Relaxed crystal structures

ScPdH3 (Cmcm), relaxed in r2SCAN:
{"group": "Cmcm", "cell": {"a": 3.544, "b": 11.113, "c": 4.553}, "sites": [["Sc", "4c", 0, 0.1479, 0.25], ["Pd", "4c", 0, 0.4256, 0.25], ["H", "4c", 0, 0.9381, 0.25], ["H", "8f", 0, 0.3072, 0.5184]]}

NaCuH3 (I4/mmm), relaxed in r2SCAN:
{"group": "I4/mmm", "cell": {"a": 4.896, "c": 6.949}, "sites": [["Na", "4d", 0, 0.5, 0.25], ["Cu", "2a", 0, 0, 0], ["Cu", "2b", 0, 0, 0.5], ["H", "4e", 0, 0, 0.2408], ["H", "8h", 0.2549, 0.2549, 0]]}

BaPdH3 (Pm-3m), relaxed in PBEsol:
{"group": "Pm-3m", "cell": {"a": 3.926}, "sites": [["Ba", "1a", 0, 0, 0], ["Pd", "1b", 0.5, 0.5, 0.5], ["H", "3c", 0, 0.5, 0.5]]}

NaPtH3 (Pm-3m), relaxed in PBEsol:
{"group": "Pm-3m", "cell": {"a": 3.593}, "sites": [["Na", "1a", 0, 0, 0], ["Pt", "1b", 0.5, 0.5, 0.5], ["H", "3c", 0, 0.5, 0.5]]}
